Relaxed structures: amorphous Si59Zn32Ge9 oxide

A learned potential made each cell by melting and quenching, and DFT then relaxed it at 0 K.

A cell of the glass, with its volume free (Ge3O62Si22Zn12), relaxed in r2SCAN+rVV10:
99
Lattice="11.2315 0 0 0 11.2315 0 0 0 11.2315" pbc="T T T"
O 2.725 5.389 0.051
Zn 3.102 1.918 0.18
O 9.318 2.257 0.326
Zn 1.461 6.791 0.274
O 4.206 0.246 0.428
O 10.742 0.055 0.604
O 1.527 9.556 0.563
Zn 5.775 4.417 0.686
O 10.144 6.971 0.689
O 7.391 3.875 1.229
Si 8.835 3.341 1.438
O 10.011 4.468 1.35
Si 0.558 10.503 1.522
Zn 2.64 4.691 1.895
Si 10.547 5.881 1.856
O 0.956 5.953 1.915
O 2.647 2.72 2.014
Zn 3.811 10.74 2.106
O 1.688 0.335 2.181
O 4.666 4.779 2.306
O 0.042 9.59 2.703
O 0.203 2.517 2.751
Si 1.644 1.823 2.899
O 8.887 2.685 2.948
O 3.404 9.053 2.949
O 9.949 6.205 3.31
O 4.304 0.432 3.7
Zn 1.587 9.245 3.708
Si 10.196 2.31 3.797
O 7.815 7.646 3.786
Si 4.663 4.518 3.875
O 10.263 0.695 4.087
O 5.881 9.555 4.117
O 3.134 5.07 4.294
O 1.916 1.755 4.529
O 4.476 2.963 4.456
Si 8.969 6.713 4.467
Ge 4.203 9.218 4.548
O 8.386 10.099 4.514
Si 7.278 8.932 4.617
Si 4.923 1.417 4.746
O 5.923 5.01 4.735
O 1.023 7.842 4.908
O 6.521 1.268 4.957
O 10.375 3.137 5.151
Zn 2.459 3.488 5.168
Zn 2.542 6.742 5.219
Si 9.555 10.972 5.165
O 8.355 5.513 5.326
O 4.287 7.632 5.292
O 2.779 9.978 5.339
O 9.769 7.58 5.573
O 10.726 10.005 5.8
Si 7.05 4.793 5.913
Si 11.099 8.399 5.902
Zn 2.254 0.408 6.023
O 7.169 8.364 6.136
O 8.841 0.804 6.221
Si 7.466 1.683 6.224
O 7.572 3.28 6.205
O 4.271 1.162 6.329
Zn 0.118 2.563 6.565
O 1.555 3.91 6.773
Zn 4.84 6.682 6.934
O 2.948 6.144 7.046
O 5.377 10.2 7.083
O 6.352 5.407 7.234
O 1.086 1.172 7.424
O 0.408 8.1 7.393
Si 5.216 0.512 7.551
O 6.631 1.283 7.566
Ge 6.526 8.968 7.622
Si 2.09 5.024 7.821
O 5.662 7.707 8.405
O 0.759 5.692 8.52
O 7.834 9.657 8.541
Si 0.304 7.232 8.723
O 3.063 4.336 8.897
O 4.613 0.559 9.043
Si 0.878 0.779 9.021
O 0.939 10.351 8.973
Zn 6.621 6.07 9.132
O 10.107 7.415 9.382
O 10.593 1.222 9.452
O 1.441 7.792 9.831
O 3.643 9.521 9.928
O 1.936 1.244 10.094
Ge 1.927 9.507 10.1
Si 7.728 9.917 10.153
Si 3.809 4.662 10.299
O 5.179 5.51 10.278
O 8.052 6.102 10.334
Si 4.676 10.74 10.305
O 8.478 0.05 10.503
O 6.141 10.087 10.482
Si 9.097 7.231 10.666
Si 9.785 0.922 10.845
O 8.4 8.688 10.946
O 4.311 3.293 10.996

A cell of the glass, with its volume free (Ge4O64Si22Zn12), relaxed in r2SCAN+rVV10:
102
Lattice="11.2354 0 0 0 11.2354 0 0 0 11.2354" pbc="T T T"
O 8.382 6.813 0.015
Si 10.971 1.332 0.105
O 7.921 1.665 0.081
O 11.228 7.46 0.16
Si 2.59 0.958 0.49
Si 3.128 9.4 0.882
O 9.156 3.951 1.147
O 2.166 10.694 1.06
O 4.8 5.358 1.22
Zn 8.993 7.97 1.31
Zn 6.447 2.26 1.48
O 10.639 1.818 1.643
O 2.371 8.17 1.649
O 4.564 9.651 1.588
Ge 0.689 7.736 1.726
O 2.601 1.778 1.914
O 10.684 8.896 2.11
O 6.113 0.546 2.326
Si 9.691 2.963 2.349
O 0.537 6.223 2.579
O 6.133 3.762 2.736
Si 5.072 5.004 2.796
Si 5.084 10.595 2.831
O 8.084 8.048 3.029
O 8.389 2.332 3.087
Zn 7.775 0.378 3.173
Zn 10.86 10.47 3.151
Si 2.499 0.985 3.32
O 10.672 3.865 3.286
O 3.756 0.006 3.511
O 3.707 4.444 3.575
O 5.62 6.229 3.627
Zn 6.142 7.947 3.565
Si 10.907 5.418 3.682
O 1.086 0.317 3.814
O 9.433 6.042 3.933
O 5.902 9.732 3.886
O 9.207 10.847 3.913
Zn 7.112 3.437 4.317
Si 8.876 7.519 4.335
O 2.592 2.167 4.462
O 10.201 8.426 4.679
Si 3.634 3.413 4.808
O 5.138 2.873 5.128
O 0.484 5.465 5.08
Zn 0.728 1.504 5.384
O 10.127 1.924 5.462
O 7.85 7.445 5.63
Zn 9.077 0.026 5.762
O 8.038 4.061 5.811
O 2.903 3.866 6.203
Si 10.621 8.652 6.248
O 7.457 1.052 6.28
Ge 9.394 3.211 6.379
O 1.016 8.825 6.423
Si 0.11 5.803 6.619
Zn 5.41 2.281 6.84
O 10.361 7.088 6.769
O 9.846 9.894 6.842
O 10.642 4.364 7.142
O 1.183 1.977 7.215
Si 7.373 7.36 7.2
O 1.492 6.376 7.314
O 6 6.461 7.314
Si 2.497 2.906 7.469
Si 1.68 8.005 7.656
O 7.111 8.874 7.719
Si 7.7 1.368 7.843
O 9.101 2.272 7.93
O 3.822 2.187 8.012
O 3.151 8.617 7.956
O 8.323 6.665 8.284
O 6.428 2.18 8.437
O 3.763 5.629 8.385
Zn 11.156 2.884 8.578
O 1.807 3.881 8.64
Si 5.213 6.27 8.715
O 7.793 11.229 8.703
O 5.231 10.194 8.919
O 0.773 8.163 9.003
Si 6.869 9.857 8.988
Si 4.154 8.992 9.198
Si 2.716 4.98 9.434
O 5.089 7.705 9.433
O 10.582 5.877 9.48
Zn 4.945 1.916 9.732
O 8.322 4.334 9.699
Ge 8.833 6.029 9.812
O 5.819 5.366 9.912
Si 0.477 6.908 9.985
O 1.848 6.077 10.198
O 10.366 2.533 10.324
O 3.549 4.152 10.526
O 3.272 9.155 10.532
O 7.397 9.541 10.47
Zn 8.505 11.05 10.774
O 3.936 0.91 10.927
O 1.29 1.484 10.911
Ge 8.728 3.149 10.874
Si 5.04 4.541 11.085
O 10.338 11.141 11.091
O 5.761 3.122 11.174

A cell of the glass, with its volume free (Ge3O62Si22Zn12), relaxed in r2SCAN+rVV10:
99
Lattice="11.3039 0 0 0 11.3039 0 0 0 11.3039" pbc="T T T"
O 7.831 3.642 0.097
O 8.39 6.487 0.157
O 10.814 2.348 0.648
Si 3.861 3.412 0.628
Si 8.703 4.961 0.612
O 5.999 8.774 0.553
Zn 1.06 1.139 0.655
O 2.813 2.179 0.656
Zn 6.552 7.086 0.659
Zn 8.916 1.741 1.04
Zn 3.821 0.679 1.145
O 6.259 5.426 1.379
O 5.37 11.166 1.458
O 2.085 11.096 1.604
Si 5.307 9.58 1.747
O 3.732 9.067 1.951
O 4.401 3.741 2.117
O 8.948 4.624 2.175
Si 5.562 4.76 2.647
Si 2.531 9.91 2.619
O 8.405 2.014 2.838
O 1.215 9.087 3.139
Si 8.255 3.613 3.233
O 6.058 9.318 3.173
O 6.692 3.898 3.461
O 4.957 5.835 3.703
O 3.183 10.603 3.966
O 2.69 4.361 4.248
O 2.421 1.735 4.502
O 10.172 9.187 4.495
Zn 8.009 1.104 4.599
O 9.059 3.748 4.624
Si 0.469 9.379 4.562
O 7.787 8.22 4.747
Si 6.62 9.331 4.657
O 0.385 3.259 4.828
Ge 3.738 5.603 4.913
Si 2.366 0.21 5.02
O 0.813 10.939 4.994
Si 1.976 3.188 5.091
O 7.209 10.772 5.172
O 3.143 7.176 5.341
O 9.843 1.448 5.526
Si 10.266 3.033 5.489
Si 9.244 8.202 5.451
O 9.679 6.729 5.734
O 0.969 8.445 5.751
O 5.488 8.904 5.753
O 7.127 1.977 6.186
O 1.135 5.742 6.222
Si 1.809 7.177 6.299
O 4.263 4.927 6.434
O 2.967 0.09 6.494
O 2.373 3.147 6.671
Zn 8.1 3.569 6.722
Zn 10.397 0.254 6.861
O 10.044 3.787 6.915
O 6.914 4.94 6.892
O 9.132 9.081 6.886
Zn 10.687 5.723 6.954
Zn 7.039 0.069 7.106
Zn 5.636 2.321 7.258
Si 5.399 8.695 7.344
Si 3.428 4.06 7.531
O 5.186 0.475 7.846
O 5.345 7.174 7.856
O 2.077 7.552 7.862
O 4.119 9.441 7.922
Si 3.755 11.021 7.857
O 6.807 9.393 7.968
O 0.186 10.69 8.011
Ge 6.609 6.021 8.135
O 8.75 0.569 8.171
Si 8.289 8.704 8.22
O 4.523 3.24 8.365
O 8.039 7.084 8.445
O 2.647 4.95 8.609
O 10.911 6.932 8.724
O 7.25 2.556 9.065
Si 1.095 7.511 9.139
O 2.659 11.199 9.074
Si 1.155 10.57 9.279
Si 8.623 1.671 9.364
O 9.915 2.665 9.478
O 9.033 9.076 9.601
O 6.302 5.298 9.727
O 1.127 9.005 9.773
Zn 9.511 7.034 10.008
Zn 9.882 10.696 10.024
Si 2.089 4.98 10.104
Ge 6.446 3.637 10.247
O 0.976 3.781 10.181
O 1.567 6.491 10.331
O 0.351 0.046 10.484
O 8.589 0.782 10.743
Si 10.81 3.359 10.664
O 5.162 2.866 11.083
O 10.113 4.766 11.097
O 3.212 4.706 11.232

A cell of the glass, with its volume free (Ge3O62Si22Zn12), relaxed in r2SCAN+rVV10:
99
Lattice="11.1438 0 0 0 11.1438 0 0 0 11.1438" pbc="T T T"
Si 10.286 3.284 0.002
Si 8.222 5.515 0.147
O 8.468 7.147 0.088
O 2.585 0.306 0.165
O 5.624 7.298 0.233
Si 1.181 10.618 0.209
O 1.422 9.101 0.733
O 5.101 1.563 0.772
Si 0.348 7.893 0.904
Si 5.081 8.606 0.92
O 0.297 0.292 1.288
O 9.976 2.844 1.532
O 7.791 5.04 1.627
Zn 8.013 3.035 1.653
O 0.963 6.63 1.664
O 10.264 8.536 1.715
O 3.755 8.728 1.737
Zn 8.323 8.701 1.964
O 6.295 9.103 2.02
Zn 0.582 2.127 2.069
O 8.746 10.633 2.171
Si 5.485 1.548 2.337
O 7.137 1.544 2.629
O 4.893 0.127 2.848
Zn 10.705 10.22 2.75
O 4.95 2.904 2.962
Si 0.971 6.191 3.247
O 1.066 4.61 3.349
Zn 2.764 8.796 3.327
Si 5.686 9.913 3.336
Si 8.09 0.325 3.364
O 1.957 2.034 3.391
Zn 7.482 5.758 3.428
O 8.255 7.461 3.586
O 1.457 10.315 3.821
O 2.225 7.023 3.916
O 10.757 6.735 3.975
O 6.975 10.504 4.131
O 4.703 9.018 4.214
O 9.132 0.879 4.432
Si 5.318 3.577 4.427
O 6.676 4.402 4.356
O 10.006 9.314 4.428
Ge 1.872 0.708 4.522
Si 9.614 7.747 4.488
Zn 2.09 3.719 4.651
O 4.009 4.438 4.799
Zn 3.238 6.167 5.343
O 3.406 0.419 5.363
O 5.47 2.189 5.361
Zn 9.331 10.648 5.732
O 1.016 1.724 5.778
Zn 4.32 9.528 5.968
O 9.288 7.428 6.057
Si 4.567 1.183 6.248
O 2.051 4.875 6.339
O 3.452 7.856 6.363
O 5.242 10.967 6.884
Si 0.418 1.293 7.236
O 0.662 10.837 7.214
O 9.965 1.608 7.306
O 11.047 6.008 7.262
O 3.898 2.124 7.393
Si 10.13 7.31 7.42
O 8.983 9.914 7.363
Si 1.36 5.458 7.656
O 0.025 8.47 7.901
Si 3.206 7.869 7.979
O 7.906 3.249 8.414
O 2.327 6.582 8.355
O 2.45 9.281 8.356
Si 0.888 9.735 8.381
O 1.156 1.872 8.545
Ge 8.897 1.848 8.691
O 9.115 7.119 8.69
O 4.632 8.068 8.672
Zn 5.271 10.051 8.683
O 1.098 4.412 8.848
Si 8.273 10.016 8.771
Si 4.29 2.334 8.943
O 6.927 9.129 8.894
O 7.919 0.451 9.067
O 5.457 3.406 9.135
O 4.629 0.785 9.428
Si 1.518 3.067 9.582
Zn 6.216 7.399 9.603
Si 6.949 3.664 9.686
O 0.616 10.446 9.818
O 3.092 2.893 9.857
O 9.943 2.176 10.027
O 7.132 5.292 10.041
O 9.193 9.404 10.007
Si 9.485 7.821 10.109
O 10.993 7.47 10.554
O 9.618 4.748 10.864
O 5.065 9.879 10.941
O 7.383 2.883 10.991
Ge 4.281 0.283 11.097
O 0.8 3.168 11.06

A cell of the glass, with its volume free (Ge4O64Si22Zn12), relaxed in r2SCAN+rVV10:
102
Lattice="11.3343 0 0 0 11.3343 0 0 0 11.3343" pbc="T T T"
Si 11.11 10.063 0.172
Si 1.18 5.614 0.339
Si 8.176 9.145 0.517
O 7.205 10.344 0.747
Si 3.424 3.701 0.779
Si 8.649 2.15 0.905
O 9.46 3.568 1.134
O 1.983 4.425 1.06
O 6.871 5.256 1.138
Si 8.19 6.185 1.15
O 0.053 6.302 1.203
O 9.777 9.474 1.178
O 7.788 7.767 1.346
O 0.528 11.002 1.263
O 3.207 2.162 1.352
O 9.729 1.063 1.473
O 7.294 1.909 1.69
O 4.476 4.41 1.809
Zn 7.119 0.119 2.29
Si 10.998 0.575 2.28
Si 5.832 5.055 2.383
Si 9.783 4.323 2.535
O 9.075 5.785 2.451
Zn 3.89 7.462 2.58
O 4.825 9.224 2.635
Ge 2.425 1.697 2.807
Zn 0.402 7.246 2.752
O 0.636 1.71 2.885
O 5.519 6.573 2.917
O 11.33 4.382 3.023
O 2.83 0.046 3.091
Si 9.643 9.557 3.078
O 2.191 7.609 3.271
O 8.067 9.787 3.265
Zn 6.577 8.372 3.352
O 6.497 4.137 3.541
O 10.434 10.968 3.505
O 10.421 8.301 3.583
O 9.105 3.46 3.704
Ge 4.131 10.393 3.711
O 5.497 0.193 3.978
O 2.463 3.051 3.991
Si 7.664 3.405 4.425
Ge 0.781 3.664 4.397
O 7.461 1.748 4.495
Zn 2.518 7.928 5.074
O 3.478 9.625 5.138
Si 6.164 1.079 5.184
O 1.279 5.163 5.159
O 6.222 8.527 5.215
O 0.008 2.695 5.654
O 5.318 2.291 5.821
Zn 3.49 2.852 5.764
Zn 10.662 0.884 5.852
O 7.792 3.993 5.894
O 2.782 1.094 5.974
O 6.619 0.112 6.423
Si 1.984 5.481 6.587
O 2.397 7.012 6.654
Si 6.137 8.007 6.679
O 5.924 6.394 6.827
O 3.128 4.38 6.911
Zn 3.805 10.28 6.861
O 9.296 0.073 6.951
Zn 6.547 3.314 7.067
O 0.627 0.275 7.211
Si 7.807 0.322 7.519
Si 2.15 0.878 7.451
O 4.758 8.651 7.504
Zn 0.312 3.127 7.656
O 0.743 5.139 7.696
O 7.334 8.485 7.706
O 7.72 1.883 8.098
O 1.981 2.313 8.255
O 3.101 11.204 8.271
O 5.438 4.024 8.408
Ge 5.739 5.72 8.444
Zn 10.663 0.154 8.603
O 10.295 2.193 8.649
O 9.902 6.226 8.718
Zn 3.467 3.503 8.797
O 7.511 10.776 8.831
Si 0.146 6.014 8.968
O 0.904 7.431 9.085
Si 4.495 8.271 9.116
Si 8.812 2.536 9.187
O 8.517 4.102 9.175
O 4.48 6.65 9.234
Si 7.253 9.213 9.161
O 7.183 6.264 9.279
Si 8.639 5.657 9.569
O 3.101 8.783 9.727
O 5.777 8.958 9.821
O 10.465 10.713 10.242
O 0.503 5.093 10.253
Si 1.813 8.003 10.311
O 8.345 8.744 10.278
O 8.536 1.929 10.637
O 3.809 3.736 10.595
O 8.978 5.983 11.104
O 2.303 6.763 11.24
O 0.867 8.927 11.222

A cell of the glass, with its volume free (Ge3O62Si22Zn12), relaxed in r2SCAN+rVV10:
99
Lattice="11.441 0 0 0 11.441 0 0 0 11.441" pbc="T T T"
Si 6.246 10.012 0.112
O 9.891 9.057 0.429
O 5.047 11.033 0.442
Si 3.397 4.912 0.542
O 7.7 10.619 0.612
O 3.628 6.523 0.748
O 5.919 8.598 0.702
Si 4.597 1.058 0.844
Si 6.063 3.434 0.947
O 8.076 6.337 0.906
O 1.961 4.456 0.975
O 10.05 4.714 1.177
Si 0.229 0.2 1.329
Si 9.065 10.142 1.313
O 5.867 1.895 1.406
O 4.71 4.269 1.36
O 10.068 11.407 1.505
O 7.424 3.913 1.628
Zn 6.563 7.171 1.637
Si 8.578 5.041 1.757
Zn 0.387 4.693 1.89
O 0.643 1.62 1.984
O 0.999 10.373 1.977
O 3.549 0.948 2.067
O 3.134 8.749 2.093
Si 3.679 7.224 2.204
O 8.678 9.389 2.7
Si 2.018 9.578 2.932
O 5.112 6.942 2.962
O 11.392 6.376 3.167
O 2.621 6.471 3.23
O 8.619 5.421 3.341
Si 0.793 2.226 3.502
Si 3.321 0.69 3.639
O 0.792 3.822 3.626
O 1.199 8.567 3.885
O 2.764 10.633 3.883
Si 1.278 6.962 4.036
O 2.21 1.74 4.138
Ge 9.974 6.092 4.197
Si 9.115 9.267 4.25
O 10.935 1.644 4.278
O 10.356 10.269 4.481
O 4.629 0.723 4.603
O 9.446 7.71 4.636
Zn 4.702 6.099 4.763
Ge 10.717 0.305 5.339
Zn 1.782 4.502 5.308
O 7.889 9.527 5.28
O 3.812 4.651 5.495
O 10.113 5.023 5.537
O 1.213 6.361 5.486
O 0.848 0.058 6.013
O 5.675 7.306 5.988
O 4.909 9.831 6.012
Si 4.716 -0.001 6.061
Zn 7.719 7.682 6.198
O 9.422 0.713 6.399
Zn 7.765 11.093 6.375
O 6.064 0.581 6.768
O 3.357 0.343 6.894
O 1.78 3.371 6.918
Si 5.269 8.55 6.95
Zn 3.644 3.697 7.103
Si 9.573 5.258 7.072
O 8.861 6.666 7.24
Si 1.881 11.139 7.167
O 1.998 9.528 7.325
O 8.646 3.968 7.457
O 6.725 8.766 7.713
Zn 0.327 3.212 7.969
O 10.883 5.066 8.047
O 4.207 8.408 8.141
Zn 6.243 1.862 8.153
O 8.351 10.664 8.239
Zn 9.479 0.729 8.399
O 4.666 2.878 8.529
Si 2.636 8.594 8.524
O 1.25 0.296 8.561
Zn 0.354 6.517 8.734
O 2.02 7.155 8.659
O 7.891 1.948 8.939
O 10.341 2.397 8.861
Si 8.879 3.252 8.927
Si 7.499 9.515 8.949
O 10.968 9.697 9.534
O 8.536 8.531 9.7
O 2.385 9.522 9.892
O 6.345 10.053 9.919
Ge 1.01 10.611 9.891
Si 4.534 3.15 10.134
O 8.723 4.256 10.12
O 10.658 7.117 10.243
Si 10.031 8.607 10.326
O 3.617 4.452 10.408
O 6.025 3.44 10.745
Zn 9.492 5.738 10.852
O 3.986 1.837 10.968
O 0.682 0.232 11.212
